Relaxed structures: amorphous SiO2/HfO2 with an oxide layer of 75% B and 25% V

Each slab has the added oxide between SiO2 below and HfO2 above. Learned potentials melted, quenched and relaxed it. DFT then relaxed only its middle, for up to 12 steps.

A slab (B6Hf24O110Si24V2), relaxed in r2SCAN:
166
Lattice="10.5 0 0 0 10.5 0 0 0 29" pbc="T T F"
O 1.267 0.123 5.261
O 2.345 2.781 5.433
O 0.49 7.967 5.366
O 6.557 0.323 5.456
O 9.202 10.196 5.502
O 3.813 0.568 5.573
O 9.549 5.747 5.754
Si 0.176 9.542 5.833
Si 2.338 1.19 5.891
O 1.743 5.409 5.918
O 5.148 8.707 5.862
O 7.135 4.186 6.079
O 4.388 4.452 6.146
Si 5.132 10.328 6.119
Si 0.481 6.482 6.152
O 7.004 6.656 6.175
Si 2.765 4.144 6.288
Si 7.849 10.387 6.386
Si 8.097 5.47 6.455
Si 6.256 7.944 6.793
Si 5.749 4.013 6.97
O 7.51 8.94 7.057
O 0.181 9.492 7.448
O 1.971 1.234 7.474
O 5.652 2.505 7.524
O 7.8 0.941 7.648
O 5.297 0.058 7.744
O 0.517 6.892 7.726
O 2.685 3.723 7.859
O 8.501 5.274 8.03
O 5.387 7.601 8.124
Si 6.307 1.23 8.296
O 5.978 4.854 8.36
Si 0.326 8.301 8.516
Si 2.272 2.344 8.604
Si 7.346 5.191 9.18
O 9.451 8.099 9.344
O 0.84 2.28 9.375
O 1.606 8.694 9.392
O 3.448 2.178 9.688
Si 5.444 7.6 9.733
O 6.514 1.013 9.868
O 7.099 6.816 9.938
O 5.51 9.092 10.248
O 7.709 4.126 10.315
O 4.308 6.842 10.597
Si 8.475 7.904 10.582
Si 0.5 1.642 10.836
Si 1.852 9.521 10.778
O 3.109 0.008 10.875
Si 6.461 10.24 10.912
O 0.506 10.483 10.913
O 10.006 4.996 11.031
O 7.83 9.3 10.997
Si 3.242 1.612 11.226
O 9.558 2.292 11.182
Si 8.963 3.784 11.355
O 2.238 8.278 11.742
O 1.756 2.082 11.762
O 9.212 7.118 11.763
B 10.021 6.001 11.983
Si 3.509 7.293 12.01
O 4.358 2.075 12.194
O 5.983 0.328 12.271
O 8.546 3.973 12.881
O 2.837 6.088 12.858
O 4.675 7.943 12.908
O 6.089 3.353 13.149
O 0.25 5.862 13.093
Si 5.654 1.709 13.273
Si 7.205 4.363 13.717
O 7.162 5.997 13.735
Si 1.589 6.259 13.914
B 4.557 8.719 14.047
O 3.815 9.839 13.994
O 7.091 1.249 14.134
O 7.489 9.315 14.191
O 1.375 7.761 14.451
O 4.667 1.441 14.606
B 7.538 0.11 14.695
B 4.003 0.329 14.972
Hf 7.277 7.57 15.064
O 1.785 5.284 15.223
O 5.226 8.334 15.186
O 7.285 3.941 15.318
O 10.411 10.069 15.824
O 5.701 5.981 15.886
O 9.144 7.392 15.89
O 8.143 0.23 15.959
B 9.476 0.502 16.094
O 3.551 0.067 16.219
Hf 0.599 8.274 16.186
B 2.282 5.688 16.448
O 9.855 1.782 16.488
V 6.216 4.512 16.546
O 2.847 6.943 16.547
O 4.786 3.669 16.834
O 9.392 4.567 16.906
Hf 4.699 7.515 17.117
O 6.91 7.854 17.233
V 9.08 3.031 17.456
O 2.204 4.862 17.564
O 0.405 6.916 17.734
O 7.411 2.581 17.759
O 1.598 9.245 17.814
O 7.133 5.228 17.872
Hf 8.854 6.581 17.883
O 2.115 1.785 18.036
Hf 3.272 0.001 18.16
Hf 3.418 3.302 18.355
O 4.873 9.097 18.408
O 4.677 6.182 18.529
O 4.612 1.477 18.605
O 9.025 8.486 18.775
O 9.925 3.015 18.94
Hf 6.961 8.892 19.089
Hf 1.012 5.555 19.362
Hf 6.326 2.073 19.496
O 9.604 5.694 19.465
Hf 0.494 8.943 19.492
O 10.117 0.213 19.582
Hf 0.804 1.719 19.601
O 4.843 3.686 19.7
Hf 6.062 5.321 19.652
O 7.144 0.233 19.879
O 2.017 3.707 19.926
O 2.18 0.063 20.008
O 7.122 7.12 19.964
O 1.774 7.248 20.026
O 7.331 3.728 20.101
O 0.861 1.933 21.662
O 6.107 1.939 21.667
O 0.852 5.437 21.666
O 6.104 5.433 21.652
O 0.854 8.927 21.667
O 6.107 8.928 21.66
O 3.385 1.931 21.861
O 8.634 1.935 21.855
O 3.378 5.433 21.854
O 8.632 5.435 21.864
O 3.382 8.931 21.855
O 8.633 8.936 21.868
Hf 2.27 0.181 22.146
Hf 2.268 3.682 22.145
Hf 7.517 3.685 22.145
Hf 2.264 7.182 22.149
Hf 7.52 7.184 22.146
Hf 7.521 0.185 22.151
Hf 4.853 1.932 23.25
Hf 10.104 1.935 23.244
Hf 4.855 5.432 23.237
Hf 4.853 8.929 23.243
Hf 10.103 5.434 23.253
Hf 10.105 8.934 23.254
O 0.898 0.184 23.617
O 6.146 0.182 23.618
O 0.897 3.686 23.617
O 6.147 3.689 23.618
O 0.897 7.185 23.627
O 6.146 7.179 23.613
O 3.707 0.18 23.674
O 8.958 0.191 23.679
O 3.706 3.684 23.671
O 8.956 3.683 23.674
O 3.706 7.182 23.67
O 8.955 7.185 23.679

A slab (B6Hf24O110Si24V2), relaxed in r2SCAN:
166
Lattice="10.5 0 0 0 10.5 0 0 0 29" pbc="T T F"
O 7.506 3.908 5.1
O 5.923 6.235 5.29
O 10.264 2.8 5.377
Si 8.931 3.667 5.886
O 4.933 3.802 5.933
Si 6.281 4.722 5.861
O 3.517 6.931 5.919
O 5.306 8.948 5.932
O 1.143 0.468 6.008
O 2.437 2.69 6.014
O 4.754 1.205 6.225
O 9.44 5.187 6.196
Si 5.055 7.336 6.155
Si 0.943 2.064 6.293
O 1.452 8.335 6.414
Si 3.985 2.627 6.562
O 1.377 5.684 6.739
Si 2.263 7.018 6.922
Si 4.836 10.209 6.89
Si 1.723 9.815 6.992
O 8.547 2.899 7.269
O 3.308 9.922 7.318
O 6.855 5.044 7.35
Si 10.419 5.594 7.417
O 5.298 7.05 7.743
O 0.447 2.175 7.862
O 3.798 2.827 8.167
O 10.167 6.987 8.194
O 5.816 10.239 8.196
Si 6.586 6.3 8.335
Si 9.658 3 8.447
O 7.691 7.498 8.4
O 1.031 9.946 8.414
O 2.628 7.058 8.502
O 10.247 4.505 8.6
Si 9.067 7.549 9.245
Si 5.968 0.28 9.718
Si 4.17 2.645 9.724
O 5.587 1.86 9.753
O 8.856 2.687 9.796
O 6.529 5.62 9.788
O 9.602 8.955 9.763
Si 0.617 9.503 9.88
Si 2.633 7.126 10.114
O 7.433 0.063 10.405
O 4.268 4.092 10.451
O 1.614 8.355 10.505
O 3.064 1.795 10.592
O 8.796 6.705 10.599
O 4.168 7.39 10.605
O 0.534 0.373 10.706
O 4.952 10.022 10.738
O 2.247 5.706 10.881
Si 7.465 5.923 11.075
Si 8.611 3.075 11.362
Si 3.358 4.737 11.649
O 8.073 4.556 11.679
Si 7.709 0.49 11.976
O 7.505 2.098 12.005
O 10.06 2.659 11.984
O 6.493 6.823 12.029
Si 0.064 1.107 12.061
Si 4.879 7.146 12.057
Si 2.881 1.81 12.23
Si 4.988 10.057 12.369
O 9.236 0.23 12.519
O 2.926 3.434 12.556
O 4.185 5.772 12.611
O 4.026 0.795 12.84
O 1.484 1.227 12.845
O 4.619 8.542 12.88
O 6.53 10.317 12.861
O 6.851 4.385 14.407
O 8.494 6.151 14.367
O 0.305 6.624 14.399
B 9.77 5.689 14.484
B 7.239 5.668 14.661
O 10.105 4.4 14.751
O 6.324 2.199 15.11
B 6.062 3.578 15.203
O 6.333 6.53 15.224
O 3.194 6.869 15.54
V 1.422 7.095 15.689
B 9.861 3.693 15.91
O 5.145 4.003 16.093
O 1.171 8.662 16.193
O 7.869 0.223 16.346
B 6.347 7.417 16.251
O 5.059 0.055 16.372
V 6.431 1.056 16.421
O 8.617 3.609 16.461
O 0.428 3.197 16.602
B 3.948 6.76 16.666
O 5.061 7.64 16.819
O 7.379 8.01 16.842
O 1.182 6.06 16.963
O 3.709 5.818 17.676
O 6.412 2.386 17.762
O 10.042 0.111 18.023
Hf 8.348 9.333 18.043
O 2.852 0.242 18.09
O 3.015 3.147 18.068
Hf 4.835 3.995 18.08
Hf 1.278 4.173 18.076
O 6.527 5.258 18.124
O 9.988 8.074 18.062
O 2.927 8.206 18.087
Hf 4.506 9.508 18.157
Hf 8.142 4.08 18.313
Hf 1.177 9.255 18.326
O 9.871 5.063 18.363
O 6.467 10.241 18.372
O 0.992 2.618 19.437
Hf 2.944 1.603 19.541
O 8.307 2.509 19.522
O 8.055 7.831 19.538
Hf 6.468 1.309 19.621
Hf 9.99 1.278 19.634
Hf 9.939 6.718 19.55
Hf 3.06 6.778 19.577
O 4.909 7.92 19.564
O 4.837 2.595 19.684
Hf 6.453 6.629 19.651
O 1.21 7.85 19.846
O 1.485 5.341 19.854
O 8.304 0.018 20.044
O 4.606 0.12 19.995
O 4.669 5.329 20.019
O 1.213 0.087 20.065
O 8.167 5.326 20.108
O 2.981 1.225 21.702
O 6.482 1.229 21.702
O 9.982 1.224 21.703
O 2.98 6.473 21.686
O 6.478 6.476 21.686
O 9.984 6.473 21.689
O 2.981 3.943 21.887
O 6.483 3.948 21.889
O 9.985 3.943 21.885
O 2.98 9.198 21.894
O 6.482 9.201 21.897
O 9.98 9.197 21.893
Hf 1.233 5.06 22.168
Hf 4.731 5.059 22.168
Hf 8.235 5.059 22.166
Hf 1.231 10.312 22.185
Hf 4.731 10.312 22.184
Hf 8.232 10.313 22.187
Hf 2.982 2.475 23.285
Hf 6.483 2.477 23.284
Hf 9.984 2.477 23.284
Hf 2.98 7.718 23.275
Hf 6.481 7.719 23.275
Hf 9.981 7.721 23.277
O 1.234 6.423 23.645
O 4.73 6.422 23.643
O 8.229 6.425 23.639
O 1.235 1.178 23.661
O 4.732 1.177 23.66
O 8.232 1.18 23.661
O 1.232 3.622 23.703
O 4.731 3.62 23.701
O 8.235 3.622 23.699
O 1.229 8.865 23.707
O 4.729 8.863 23.705
O 8.232 8.865 23.708

A slab (B6Hf24O110Si24V2), relaxed in r2SCAN:
166
Lattice="10.5 0 0 0 10.5 0 0 0 29" pbc="T T F"
O 0.204 5.249 5.223
O 2.096 7.242 5.356
O 9.776 2.42 5.478
O 7.091 1.838 5.624
O 10 7.893 5.579
O 7.37 8.236 5.562
O 4.869 7.239 5.692
O 8.949 10.359 5.687
Si 0.604 6.722 5.844
Si 8.625 1.405 6.11
Si 10.411 3.842 6.06
O 4.255 3.054 6.228
Si 3.409 7.758 6.201
Si 8.78 8.806 6.16
O 3.461 9.398 6.226
Si 6.324 7.329 6.414
Si 5.748 2.313 6.511
O 1.421 3.504 6.643
O 7.015 5.874 6.603
O 5.224 0.851 7.032
O 9.135 4.276 6.973
Si 2.862 2.906 7.15
O 2.651 1.291 7.219
Si 3.783 0.12 7.257
O 6.499 3.457 7.383
Si 7.624 4.631 7.427
O 0.657 6.54 7.461
O 3.221 7.095 7.679
O 8.755 1.414 7.753
O 8.639 8.682 7.809
O 6.136 8.044 7.878
Si 1.826 6.92 8.503
O 3.176 3.6 8.608
O 3.758 9.966 8.718
Si 7.291 8.768 8.768
O 7.843 4.937 8.991
O 7.026 10.352 9.016
O 1.59 8.385 9.062
Si 8.108 1.072 9.21
O 2.32 5.861 9.626
Si 2.524 9.544 9.683
O 7.375 2.391 9.846
O 1.414 0.187 9.946
Si 2.548 4.292 9.954
O 9.296 0.592 10.194
O 7.353 8.079 10.238
Si 7.662 3.952 10.257
O 1.075 3.897 10.521
O 10.255 8.721 10.797
Si 0.078 10.328 10.813
O 10.44 6.312 10.927
O 9.085 3.959 10.97
O 3.127 8.998 11.075
O 3.561 3.866 11.16
O 6.566 4.646 11.262
Si 10.439 4.722 11.351
B 10.28 7.553 11.518
Si 6.576 8.19 11.65
O 5.136 7.386 11.721
O 5.784 9.658 11.899
Si 4.317 8.758 12.098
O 3.912 1.308 12.236
O 0.47 0.344 12.293
Si 3.728 2.886 12.442
O 10.095 7.611 12.864
O 7.512 7.746 12.87
O 0.002 4.498 12.957
V 6.335 4.511 13.034
O 5.232 3.154 13.15
O 8.757 9.958 13.199
O 9.423 2.066 13.447
Si 9.941 0.546 13.529
O 2.598 3.201 13.588
O 7.897 4.114 13.582
Si 8.847 8.368 13.583
O 3.981 9.205 13.6
Hf 4.923 0.437 13.791
Si 9.467 3.625 13.861
O 5.716 5.709 13.933
O 6.549 0.354 14.897
O 0.011 0.174 14.979
O 9.038 8.142 15.146
O 3.901 1.416 15.164
V 3.081 2.923 15.299
O 9.674 3.857 15.41
O 4.141 4.149 15.651
O 3.516 7.088 15.892
B 7.35 0.634 15.974
O 7.639 1.917 16.328
Hf 5.151 5.885 16.434
Hf 10.068 9.333 16.366
O 1.886 2.727 16.483
O 7.001 5.093 16.45
O 1.589 8.623 16.47
B 2.651 7.694 16.709
O 7.891 10.067 16.729
Hf 8.297 3.693 16.83
O 5.613 7.633 17.847
O 10.484 0.228 17.941
O 5.274 0.247 18.049
O 4.58 5.012 18.019
O 9.898 3.922 18.114
O 2.792 7.519 18.106
O 10.185 7.978 18.064
O 2.475 0.429 18.342
Hf 6.583 9.333 18.285
Hf 1.516 2.251 18.484
Hf 1.583 9.144 18.663
O 2.075 4.227 18.852
B 9.111 7.758 18.901
O 7.543 3.511 19.018
O 8.654 6.505 19.201
O 7.68 1.146 19.343
O 8.404 8.931 19.258
B 6.986 2.319 19.453
Hf 4.123 0.415 19.637
Hf 4.368 7.392 19.64
Hf 9.506 0.336 19.729
O 3.219 2.288 19.677
Hf 4.162 4.169 19.725
Hf 9.186 4.687 19.727
B 1.784 5.274 19.661
O 0.204 2.043 20.034
O 3.146 9.126 19.969
O 5.734 2.358 20.06
O 0.536 5.567 20.122
O 5.652 9.17 20.114
O 2.916 5.87 20.173
O 0.394 9.431 20.23
O 5.489 5.772 20.259
O 4.388 0.52 21.832
O 9.639 0.521 21.831
O 4.388 4.02 21.834
O 9.639 4.019 21.828
O 4.388 7.519 21.83
O 9.637 7.526 21.83
O 1.667 0.524 22.025
O 6.917 0.518 22.03
O 1.667 4.023 22.027
O 6.915 4.017 22.027
O 1.666 7.525 22.022
O 6.916 7.521 22.029
Hf 0.552 2.273 22.313
Hf 5.801 2.267 22.317
Hf 0.552 5.775 22.311
Hf 5.802 5.769 22.315
Hf 0.549 9.275 22.311
Hf 5.801 9.27 22.316
Hf 3.136 0.521 23.417
Hf 8.389 0.519 23.419
Hf 3.138 4.022 23.418
Hf 8.389 4.019 23.414
Hf 3.136 7.523 23.414
Hf 8.388 7.522 23.416
O 1.991 2.274 23.842
O 4.433 2.27 23.79
O 7.242 2.27 23.844
O 9.684 2.273 23.787
O 1.992 5.775 23.837
O 4.434 5.774 23.79
O 7.244 5.769 23.839
O 9.685 5.774 23.784
O 1.985 9.274 23.841
O 4.427 9.27 23.784
O 7.237 9.27 23.849
O 9.68 9.275 23.786

A slab (B6Hf24O110Si24V2), relaxed in r2SCAN:
166
Lattice="10.5 0 0 0 10.5 0 0 0 29" pbc="T T F"
O 7.592 0.254 5.274
O 5.003 0.852 5.265
O 8.409 8.034 5.28
O 10.147 10.115 5.5
O 2.281 0.068 5.551
O 4.732 4.597 5.714
O 7.334 5.437 5.652
O 6.743 2.852 5.82
Si 8.635 9.6 5.802
Si 6.46 1.243 5.935
O 3.147 2.494 6.018
O 2.041 4.934 5.988
Si 3.574 0.929 6.063
O 9.927 5.965 6.085
Si 8.407 6.592 6.11
Si 6.264 4.363 6.27
Si 3.355 4.049 6.403
Si 0.918 10.482 6.449
Si 0.693 5.272 6.856
O 0.814 1.424 7.171
O 8.428 9.501 7.411
O 3.861 0.274 7.539
O 6.341 0.931 7.527
O 0.218 3.897 7.521
O 7.872 6.981 7.602
O 5.873 8.886 7.718
O 0.94 9.397 7.653
O 6.105 4.55 7.902
O 3.555 4.084 8.028
O 1.153 6.205 8.083
Si 7.405 8.448 8.107
Si 5.293 10.36 8.18
Si 0.314 2.493 8.262
O 9.287 2.164 8.655
Si 4.897 4.13 8.942
Si 0.512 9.441 9.236
O 1.323 2.373 9.541
Si 0.995 6.626 9.605
O 0.08 7.949 9.679
O 7.553 8.353 9.719
O 5.388 2.83 9.75
O 9.797 10.409 9.751
O 5.262 10.492 9.765
O 2.518 6.957 10.005
O 1.877 9.82 10.023
Si 9.12 1.367 10.059
O 4.541 5.196 10.125
O 5.081 7.701 10.113
O 7.593 1.551 10.49
O 0.35 5.502 10.579
Si 3.972 6.636 10.582
Si 6.499 7.944 10.876
Si 6.354 2.469 11.009
Si 1.087 2.238 11.163
O 9.974 2.055 11.265
Si 5.287 10.412 11.386
Si 2.274 9.993 11.579
O 6.83 6.571 11.68
O 1.634 3.603 11.835
O 6.773 3.848 11.767
O 6.341 9.252 11.83
O 1.753 0.986 11.94
O 3.843 9.947 11.876
O 5.578 1.404 11.959
Si 0.732 4.934 12.06
O 3.785 6.856 12.18
O 1.732 8.708 12.425
Si 6.747 5.248 12.614
O 10 4.418 12.925
O 1.426 6.108 12.898
Si 2.456 7.346 12.979
O 7.978 5.307 13.64
O 5.482 5.263 13.652
B 9.102 4.601 13.915
O 2.839 7.557 14.512
O 4.685 3.04 14.871
O 6.1 10.176 15.11
O 9.258 4.066 15.158
V 5.106 4.512 15.209
O 3.787 9.551 15.332
B 2.856 8.546 15.455
O 7.606 1.54 15.586
B 5.108 9.369 15.649
B 6.454 0.808 15.787
O 3.745 5.278 16.145
O 6.494 4.409 16.316
Hf 8.22 3.156 16.517
O 1.968 8.442 16.48
O 5.407 8.359 16.521
O 9.454 8.63 16.63
O 5.634 1.213 16.797
B 3.384 5.866 17.287
O 10.013 1.658 17.448
B 8.775 9.367 17.491
O 2.136 5.934 17.844
Hf 0.649 8.46 17.895
O 7.47 9.536 17.919
O 9.319 3.915 18.158
O 4.382 6.367 18.189
O 1.573 10.421 18.282
O 7.024 3.039 18.363
O 6.988 6.511 18.438
Hf 5.811 8.248 18.438
O 10.107 6.688 18.545
O 9.665 9.909 18.502
O 1.412 2.945 18.556
O 4.444 3.147 18.553
V 0.543 1.331 18.697
Hf 5.632 1.442 18.71
Hf 5.9 4.78 18.748
Hf 0.518 4.875 18.744
O 4.687 10.049 18.684
O 2.011 8.225 19.562
Hf 8.43 3.104 19.904
Hf 8.483 6.644 19.928
Hf 3.082 10.037 19.892
O 7.296 1.192 19.958
Hf 3.014 3.001 19.994
Hf 3.161 6.555 19.966
Hf 8.332 9.912 20.035
O 7.159 8.329 20.139
O 2.009 1.253 20.244
O 9.897 1.494 20.186
O 7.289 4.774 20.215
O 1.987 4.854 20.203
O 4.484 8.137 20.319
O 4.464 1.376 20.436
O 9.817 4.804 20.425
O 4.599 4.955 20.371
O 9.67 8.314 20.5
O 3.384 3.069 22.044
O 3.381 6.573 22.048
O 3.379 10.064 22.044
O 8.632 3.072 22.055
O 8.628 6.575 22.06
O 8.627 10.068 22.056
O 0.659 3.07 22.249
O 5.912 3.068 22.245
O 0.657 6.57 22.248
O 5.911 6.568 22.241
O 5.908 10.066 22.25
O 0.655 10.065 22.253
Hf 4.799 1.317 22.527
Hf 10.047 1.318 22.538
Hf 4.797 4.817 22.526
Hf 10.045 4.819 22.541
Hf 4.794 8.316 22.529
Hf 10.041 8.318 22.543
Hf 2.137 3.066 23.632
Hf 7.382 3.067 23.638
Hf 2.132 6.567 23.634
Hf 7.376 6.567 23.642
Hf 2.135 10.064 23.633
Hf 7.38 10.066 23.642
O 3.43 1.314 23.997
O 8.677 1.319 24.009
O 3.43 4.813 24.001
O 8.677 4.815 24.016
O 3.43 8.319 24.008
O 8.677 8.322 24.021
O 0.99 1.318 24.061
O 6.235 1.318 24.061
O 0.989 4.82 24.063
O 6.234 4.82 24.058
O 0.988 8.315 24.065
O 6.233 8.314 24.061

A slab (B6Hf24O110Si24V2), relaxed in r2SCAN:
166
Lattice="10.5 0 0 0 10.5 0 0 0 29" pbc="T T F"
O 1.678 7.81 5.151
O 2.26 10.498 5.384
O 1.025 2.388 5.594
O 1.518 5.007 5.649
O 9.948 6.637 5.616
O 4.038 8.484 5.803
O 7.526 5.428 5.922
Si 1.042 6.544 5.933
Si 2.509 8.99 5.909
O 3.497 2.172 6.249
Si 2.102 1.363 6.259
O 5.747 3.474 6.324
O 9.637 4.157 6.342
O 5.216 6.1 6.284
O 5.687 0.768 6.409
Si 0.705 3.779 6.369
Si 9.001 5.64 6.471
Si 6.244 4.941 6.77
Si 4.938 7.596 6.812
Si 4.978 2.168 6.864
O 6.199 8.6 7.084
O 1.365 6.654 7.532
O 2.074 9.091 7.462
Si 6.011 10.142 7.55
O 1.629 1.094 7.808
O 0.963 3.523 7.971
O 8.922 6.267 7.963
O 7.383 0.137 8.218
O 4.189 7.248 8.18
O 9.574 1.588 8.267
O 6.573 4.87 8.377
O 4.911 2.234 8.507
Si 1.471 7.997 8.457
Si 0.591 2.062 8.611
O 4.709 10.22 8.576
O 10.448 8.305 8.884
Si 8.236 1.189 9.086
O 7.474 2.583 9.301
Si 9.493 7.048 9.257
Si 4.608 1.005 9.535
Si 7.018 4.056 9.715
Si 3.899 7.357 9.762
O 2.356 7.841 9.799
O 10.377 5.986 10.147
O 0.638 2.131 10.226
O 8.337 7.684 10.21
O 8.602 0.437 10.446
O 3.264 1.096 10.434
O 8.227 4.704 10.548
O 4.04 5.942 10.509
O 5.801 0.891 10.621
O 4.875 8.354 10.58
O 5.811 4.024 10.78
O 3.271 3.578 11.118
Si 4.448 4.646 11.346
Si 9.547 5.222 11.324
Si 3.19 2.091 11.735
Si 0.357 2.403 11.807
Si 8.307 7.774 11.846
Si 8.636 0.345 12.044
O 10.333 3.949 11.975
Si 5.317 8.324 12.142
Si 5.729 0.783 12.234
O 6.764 7.643 12.306
O 9.114 6.435 12.351
O 8.828 9.249 12.374
O 9.837 1.337 12.494
O 1.786 2.063 12.525
O 7.27 0.99 12.702
O 4.496 1.769 12.69
O 5.295 9.817 12.727
O 4.592 4.798 12.959
O 4.285 7.454 12.986
O 2.047 8.098 13.389
B 3.059 7.201 13.489
B 3.873 5.03 14.097
O 2.907 6.005 14.161
B 1.189 8.293 14.449
O 0.123 7.517 14.764
O 7.764 4.822 15.109
O 4.168 4.3 15.231
O 1.554 9.197 15.433
O 7.557 0.471 15.643
O 5.941 2.427 15.571
O 0.259 3.468 15.553
B 7.073 1.769 15.765
O 2.491 1.336 15.862
B 8.777 1.038 16.072
O 8.265 2.394 16.238
Hf 6.173 4.667 16.189
O 10.013 0.725 16.281
O 5.729 6.588 16.28
O 4.471 8.978 16.264
Hf 3.965 2.594 16.446
Hf 9.222 4.365 16.358
Hf 0.397 7.655 16.75
Hf 2.828 10.011 16.798
Hf 0.8 2.213 16.954
V 5.457 7.979 17.214
O 4.526 0.825 17.416
O 10.058 5.934 17.395
O 2.2 7.973 17.532
O 2.493 3.157 17.745
O 7.474 4.54 17.72
O 6.871 8.748 17.691
O 5.067 3.688 17.802
O 9.907 8.89 17.783
O 10.115 3.45 18.128
O 1.478 0.565 18.173
O 3.108 5.781 18.849
O 4.958 7.615 18.867
O 3.114 9.682 18.982
V 5.137 0.901 19.103
O 6.636 1.738 19.078
B 1.894 10.27 19.183
Hf 6.615 3.727 19.441
Hf 10.087 5.115 19.378
Hf 2.71 7.528 19.447
Hf 3.159 3.947 19.517
O 0.742 7 19.651
O 8.408 7.145 19.668
Hf 9.86 8.569 19.718
O 4.07 1.926 19.813
Hf 6.825 8.351 19.772
O 5.365 9.984 20.071
O 1.283 4.403 20.186
O 8.34 4.492 20.194
O 4.989 4.577 20.244
O 8.238 9.719 20.167
O 1.091 9.784 20.164
O 3.071 3.265 21.846
O 6.574 3.265 21.848
O 10.074 3.267 21.849
O 3.073 8.515 21.835
O 6.571 8.518 21.836
O 10.074 8.52 21.834
O 3.072 0.541 22.03
O 6.573 0.542 22.033
O 10.073 0.546 22.031
O 3.073 5.789 22.041
O 6.574 5.79 22.039
O 10.074 5.792 22.029
Hf 1.322 4.675 22.33
Hf 4.823 4.675 22.331
Hf 8.324 4.674 22.331
Hf 1.322 9.927 22.317
Hf 4.822 9.925 22.316
Hf 8.323 9.928 22.316
Hf 3.073 2.007 23.425
Hf 6.573 2.007 23.428
Hf 10.073 2.008 23.429
Hf 3.073 7.263 23.422
Hf 6.574 7.264 23.422
Hf 10.074 7.262 23.416
O 1.323 0.858 23.848
O 4.821 0.859 23.846
O 8.323 0.858 23.85
O 1.324 3.301 23.802
O 4.822 3.3 23.8
O 8.322 3.3 23.804
O 1.322 8.553 23.788
O 4.821 8.554 23.789
O 8.319 8.553 23.785
O 1.318 6.113 23.852
O 4.824 6.114 23.854
O 8.327 6.114 23.851

A slab (B6Hf24O110Si24V2), relaxed in r2SCAN:
166
Lattice="10.5 0 0 0 10.5 0 0 0 29" pbc="T T F"
O 0.426 2.668 5.229
O 5.72 2.302 5.293
O 3.056 2.138 5.351
O 8.345 2.953 5.381
O 6.562 4.777 5.859
Si 6.883 3.196 5.989
Si 4.426 1.811 6.142
Si 9.728 3.36 6.089
Si 1.737 2.535 6.184
O 10.031 4.957 6.214
O 4.343 6.039 6.184
O 3.531 8.483 6.262
O 1.696 6.511 6.362
O 4.562 0.267 6.518
Si 3.181 6.99 6.764
Si 5.746 5.693 6.908
O 1.871 3.975 6.953
Si 0.891 5.282 7.054
O 1.403 1.349 7.261
O 6.633 6.939 7.396
Si 4.098 9.515 7.385
O 4.299 2.592 7.565
O 6.863 2.815 7.583
O 9.836 2.84 7.643
O 9.449 0.381 8.118
Si 0.095 1.511 8.216
O 5.412 4.876 8.269
O 5.341 8.984 8.274
Si 5.512 3.273 8.384
O 3.284 7.019 8.398
O 7.892 8.933 8.446
O 2.936 9.624 8.536
O 0.522 5.616 8.593
Si 6.588 8.017 8.6
Si 8.435 10.248 9.189
O 7.078 0.619 9.466
O 0.415 1.62 9.818
O 5.807 2.642 9.835
Si 0.23 6.242 10.037
Si 2.962 7.092 9.968
O 6.649 7.286 10.049
B 6.922 1.833 10.053
O 1.375 7.345 10.201
Si 2.978 9.798 10.154
O 9.278 6.912 10.293
O 7.745 4.853 10.448
O 9.338 10.09 10.541
O 3.946 0.462 10.72
O 3.622 8.396 10.656
O 7.964 2.288 10.818
O 3.491 5.791 10.763
Si 7.808 6.434 10.797
O 1.512 10.014 10.782
Si 0.19 0.431 10.946
O 0.491 5.087 11.138
Si 7.894 3.706 11.581
Si 4.195 0.926 12.239
O 5.632 1.653 12.284
Si 3.667 5.881 12.381
O 7.642 6.49 12.414
O 0.067 0.927 12.483
O 9.186 3.876 12.525
O 6.647 3.761 12.595
Si 0.089 4.628 12.614
O 2.997 1.886 12.732
O 5.049 6.629 12.691
O 3.713 4.376 12.976
O 2.434 6.662 13.03
B 5.932 2.724 13.094
O 1.167 3.664 13.259
O 4.234 10.173 13.28
Si 2.688 3.25 13.523
Si 6.426 6.783 13.478
O 10.463 5.976 13.594
Si 0.058 0.295 14.008
O 6.732 8.26 13.995
O 0.976 9.454 13.96
O 5.524 2.736 14.367
Hf 1.394 7.607 14.398
O 9.05 10.335 14.396
B 9.557 6.226 14.646
O 6.368 5.78 14.782
O 9.463 7.545 14.897
O 3.293 8.339 14.99
V 4.054 9.8 14.976
O 2.879 3.122 15.133
O 0.589 1.297 15.175
O 9.072 5.138 15.269
Hf 7.964 9.001 15.314
O 3.179 0.453 15.748
O 5.75 9.89 15.746
Hf 4.755 3.196 16.091
B 5.944 5.921 16.09
O 1.504 6.87 16.215
O 8.643 3.079 16.253
B 6.205 0.492 16.413
B 8.804 4.46 16.412
O 7.576 0.384 16.642
O 5.57 7.083 16.637
Hf 1.699 1.974 16.696
O 5.533 1.561 16.786
O 5.851 4.728 16.851
O 8.073 8.237 17.122
V 8.351 1.816 17.42
O 0.596 3.443 17.432
O 3.354 3.032 17.543
O 8.658 5.035 17.633
O 3.543 8.729 17.822
O 0.167 8.782 17.935
Hf 1.853 7.464 18.021
O 9.648 1.201 18.299
O 1.803 0.745 18.364
O 7.323 2.547 18.451
Hf 5.012 7.324 18.557
Hf 8.928 7.534 18.645
O 3.373 6.284 18.681
O 0.24 6.344 18.823
Hf 0.209 4.382 19.094
O 6.993 6.532 19.058
Hf 7.187 4.557 19.199
O 4.473 1.236 19.29
Hf 0.197 10.176 19.306
Hf 3.6 10.042 19.364
Hf 3.721 2.991 19.499
O 5.37 4.023 19.848
O 5.199 8.915 19.809
O 1.876 3.732 19.936
O 1.843 9.112 19.928
O 9.011 9.093 19.858
O 8.94 4.039 19.965
O 0.134 2.338 21.589
O 3.636 2.338 21.586
O 7.144 2.336 21.589
O 0.134 7.59 21.578
O 3.635 7.59 21.579
O 7.139 7.585 21.581
O 0.132 4.863 21.781
O 3.634 4.863 21.782
O 7.137 4.862 21.781
O 0.134 10.116 21.773
O 3.638 10.116 21.775
O 7.137 10.113 21.77
Hf 1.882 3.749 22.072
Hf 8.884 3.745 22.076
Hf 5.385 3.751 22.073
Hf 1.884 9.002 22.059
Hf 5.386 8.999 22.063
Hf 8.885 8.996 22.059
Hf 0.134 1.081 23.169
Hf 3.637 1.085 23.168
Hf 7.138 1.078 23.168
Hf 0.133 6.337 23.165
Hf 3.632 6.338 23.165
Hf 7.135 6.335 23.168
O 1.887 2.376 23.543
O 5.384 2.377 23.543
O 1.881 7.629 23.531
O 5.381 7.631 23.537
O 8.885 7.628 23.537
O 8.886 2.373 23.551
O 1.882 5.188 23.596
O 5.384 5.19 23.595
O 8.882 5.186 23.598
O 1.885 10.435 23.588
O 5.389 10.434 23.591
O 8.883 10.43 23.589
